Relaxed point defects in VCrO5 (Cm)

Each is one defect in a periodic cell, named by the atoms that it adds and removes. Nearby atoms may have rearranged, and its site needn't be the most stable one. Unless it was free, the lattice is the bulk crystal's, which may come from another functional.

One O vacancy (Cr12O59V12, net moment 14 μB), relaxed in r2SCAN+U:
83
Lattice="0 -10.7262 0 11.0646 0 0.202 -5.5259 16.0893 9.0863" pbc="T T T"
O -0.025 -7.138 0.056
O -0.025 -3.588 0.056
O 7.569 -7.148 0.155
O 5.502 -5.363 0.154
O 7.569 -3.578 0.155
O -0.059 0 0.172
V 1.649 -7.167 0.497
V 1.649 -3.559 0.497
V 7.16 -8.952 0.604
V 7.16 -1.774 0.604
V 1.632 0 0.589
V 7.176 -5.363 0.653
O 1.66 -3.569 2.074
O 1.66 3.569 2.074
O 7.148 -5.363 2.23
O 7.135 -1.723 2.18
O 1.672 0 2.163
O 7.135 1.723 2.18
O 3.892 -5.363 2.513
O 3.934 -1.811 2.536
O 3.934 1.811 2.536
O 9.476 -3.465 2.711
O 9.476 3.465 2.711
Cr -1.682 -3.542 4.047
Cr -1.682 3.542 4.047
Cr 3.852 -1.799 4.076
Cr 3.852 1.799 4.076
Cr 3.837 5.363 4.056
O -1.969 5.363 4.453
O -2.009 -1.754 4.642
O 0.074 0 4.577
O 3.593 0 4.565
O -2.009 1.754 4.642
O 3.565 3.589 4.584
O 2.029 5.363 4.627
O 3.565 7.137 4.584
O 2.07 -1.798 4.661
O 5.503 -1.818 4.738
O 2.07 1.798 4.661
O 5.503 1.818 4.738
O -0.011 3.549 4.679
O 7.568 3.569 4.723
O 5.515 5.363 4.655
O -0.011 7.177 4.679
O 7.568 7.157 4.723
Cr -1.656 0 5.137
V 1.688 0 5.151
O 7.465 0 5.174
V 1.654 3.579 5.154
V 7.16 5.363 5.187
V 1.654 7.147 5.154
V 7.11 1.823 5.352
V 7.11 8.903 5.352
O -3.963 5.363 6.562
O -4.035 2.001 6.719
O 1.654 3.59 6.733
O 1.654 7.136 6.733
O -4.035 8.725 6.719
O 1.611 10.726 6.732
O -1.529 10.726 6.87
O -1.625 3.675 7.006
O -1.625 7.051 7.006
O 4.036 5.363 7.145
O 3.934 1.762 7.159
O 3.934 8.964 7.159
Cr -1.693 7.116 8.548
Cr -1.693 14.336 8.548
Cr -1.658 10.726 8.575
Cr 3.878 5.363 8.68
Cr 3.853 8.942 8.699
Cr 3.853 12.51 8.699
O -1.973 8.895 8.977
O -1.973 12.557 8.977
O -1.961 5.363 9.144
O -3.506 7.124 9.115
O -3.448 10.726 9.102
O -3.506 14.328 9.115
O 2.056 5.363 9.166
O -0.016 7.146 9.174
O 3.571 7.152 9.178
O 3.568 10.726 9.227
O -0.016 14.307 9.174
O 3.571 14.3 9.178
